Relaxed structures from a DFT study of the gas-phase ligand exchange MoF5 + Al(CH3)3 → Mo(CH3)F4 + Al(CH3)2F

They can include metastable forms and fragments. Learned potentials proposed many of the starting structures.

A free molecule (1 C, 4 F, 3 H and 1 Mo atoms, doublet), relaxed in ωB97X-D3(BJ):
9
pbc="F F F"
Mo -0.024 0.586 0.665
C -0.014 -0.767 -0.877
H -0.586 -1.667 -0.612
H -0.353 -0.296 -1.811
H 1.058 -1.027 -0.968
F 0.248 1.972 -0.576
F -0.277 -0.825 1.881
F 1.645 0.839 1.31
F -1.696 1.185 0.989

The products' complex (1 Al, 3 C, 5 F, 9 H and 1 Mo atoms, doublet), relaxed in ωB97X-V:
19
pbc="F F F"
Mo -0.717 -1.344 0.893
F -0.39 0.615 0.391
F -0.985 -3.14 1.191
F 0.846 -1.226 1.794
F 0.702 -1.229 -0.833
F -1.957 -1.307 -0.421
Al 0.808 0.548 -1.06
C -1.861 -0.817 2.527
H -2.912 -0.948 2.207
H -1.659 -1.489 3.377
H -1.69 0.236 2.801
C 2.513 1.23 -0.422
H 3.329 1.022 -1.137
H 2.801 0.776 0.542
H 2.488 2.325 -0.278
C -0.176 1.1 -2.642
H -0.373 2.186 -2.646
H 0.384 0.874 -3.567
H -1.15 0.587 -2.718

An intermediate (1 Al, 3 C, 5 F, 9 H and 1 Mo atoms, doublet), relaxed in ωB97X-D3(BJ):
19
pbc="F F F"
Mo 1.872 1.045 0.901
F 1.82 2.823 0.529
F -0.103 1.512 0.042
F 3.436 0.423 1.598
F 1.248 1.207 2.661
F 2.517 0.517 -0.784
Al -0.94 0.111 -0.545
C 0.807 -0.817 0.901
H 1.578 -1.446 1.377
H -0.072 -0.849 1.56
H 0.651 -1.31 -0.08
C -0.478 -0.352 -2.362
H -0.686 -1.412 -2.586
H 0.587 -0.159 -2.566
H -1.067 0.247 -3.079
C -2.538 -0.316 0.458
H -2.688 -1.407 0.529
H -2.51 0.09 1.482
H -3.435 0.095 -0.036
